Relaxed structures from a DFT study of atomic S adsorbed on Si(100)-(2×1), with one Cl on each dimer atom

They can include metastable forms and reference structures, such as a clean host or a free molecule. Learned potentials proposed many of the starting structures, and made any amorphous part.

A slab (Cl8H16SSi56), relaxed in r2SCAN+rVV10 with the first 32 atoms held:
81
Lattice="10.8715 0 0 0 10.8715 0 0 0 28" pbc="T T F"
H 0.805 0.805 5.004
H 6.24 0.804 5
H 1.913 1.913 5.004
H 7.35 1.914 5
H 3.523 3.523 5.004
H 8.958 3.522 5
H 4.63 4.63 5.004
H 10.068 4.632 5
H 0.804 6.24 5
H 6.241 6.241 5.004
H 7.348 7.348 5.004
H 1.914 7.35 5
H 3.522 8.958 5
H 8.959 8.959 5.004
H 4.632 10.068 5
H 10.066 10.066 5.004
Si 0 0 5.927
Si 5.436 0 5.927
Si 2.718 2.718 5.927
Si 8.154 2.718 5.927
Si 0 5.436 5.927
Si 5.436 5.436 5.927
Si 2.718 8.154 5.927
Si 8.154 8.154 5.927
Si 4.077 1.359 7.286
Si 9.513 1.359 7.286
Si 1.359 4.077 7.286
Si 6.795 4.077 7.286
Si 4.077 6.795 7.286
Si 9.513 6.795 7.286
Si 1.359 9.513 7.286
Si 6.795 9.513 7.286
Si 8.127 0.027 8.64
Si 5.452 2.702 8.648
Si 10.855 2.733 8.641
Si 8.17 5.422 8.642
Si 2.702 5.452 8.648
Si 0.027 8.127 8.64
Si 5.422 8.17 8.642
Si 2.733 10.854 8.641
Si 1.363 1.363 9.938
Si 4.077 4.077 9.948
Si 6.791 6.791 9.943
Si 9.512 9.512 9.903
Si 6.789 1.365 10.077
Si 9.512 4.077 10.054
Si 1.365 6.789 10.077
Si 4.077 9.512 10.055
Si 8.167 8.166 11.241
Si 10.859 10.861 11.233
Si 2.719 2.717 11.281
Si 5.433 5.435 11.286
Si 5.415 0.002 11.457
Si 8.151 2.739 11.456
Si 0.001 5.415 11.456
Si 2.739 8.152 11.457
Si 9.586 1.319 12.682
Si 9.442 6.834 12.689
Si 6.833 9.439 12.687
Si 1.32 9.59 12.681
Si 4.019 1.415 12.763
Si 1.414 4.017 12.758
Si 6.739 4.136 12.763
Si 4.132 6.738 12.767
Si 0.492 2.205 13.95
Si 2.205 0.495 13.951
Si 4.925 3.231 13.968
Si 3.225 4.92 13.968
Si 7.661 5.949 13.953
Si 5.948 7.66 13.953
Si 10.7 8.335 13.971
Si 8.331 10.696 13.97
Cl 7.247 0.92 15.314
Cl 0.936 7.265 15.315
S 9.513 9.513 15.292
Cl 10.812 2.66 15.879
Cl 8.206 5.49 15.884
Cl 5.487 8.201 15.885
Cl 2.66 10.82 15.882
Cl 5.197 2.966 15.995
Cl 2.936 5.168 15.994
